Computed properties of Mg2PbSbBr3 (P4/mmm)

Mg2PbSbBr3 was built from Mg2SnPCl3 (P4/mmm; itself a randomly generated crystal) by replacing Cl by Br, then replacing Sn by Pb, then replacing P by Sb.

Structure relaxed by LDA in the program VASP. Relaxed separately: the machine-learned potential PET-OMat-S.

Computing times, on virtual CPUs of a shared server
Method | k-points | One run
LDA (VASP) | 6×6×6 | 94 s on 1 CPU
PET-OMat-S | n/a | under 1 s on 1 CPU
One run is the wall time to compute the 7-atom cell from scratch, at fixed geometry with those k-points, plus any analysis of its bands, orbitals and charges, which differs between methods.

A machine-learned potential finds that this structure, once disturbed, distorts and gains at least 54 meV per atom. The density of states is a broadened average over interpolated bands, and can be 20% or more from the value at the Fermi level itself. The formation energy's elemental references include the Br2 molecule.

The crystal is tetragonal (P4/mmm). Its primitive cell in extended XYZ format, in Å:
7
Lattice="5.762 0 0 0 5.762 0 0 0 5.9679" pbc="T T T"
Mg 0 2.881 0
Mg 2.881 0 0
Sb 2.881 2.881 0
Br 0 2.881 2.984
Br 0 0 0
Br 2.881 0 2.984
Pb 2.881 2.881 2.984

At 0 K, local-orbital PBE in the program SIESTA finds it unstable, with imaginary vibration at the zone centre (down to 71i cm⁻¹).

Property | Method and value
Formation energy (eV/atom) | LDA gives −0.974, PET-OMat-S gives −0.863
Volume per atom (Å³) | LDA gives 28.31, PET-OMat-S gives 30.81
Bulk modulus (GPa) | PET-OMat-S gives 31
Density of states at E_F (states/eV per atom) | LDA gives 0.14
Highest phonon at Γ (cm⁻¹) | PET-OMat-S gives 207

It has no band gap in LDA.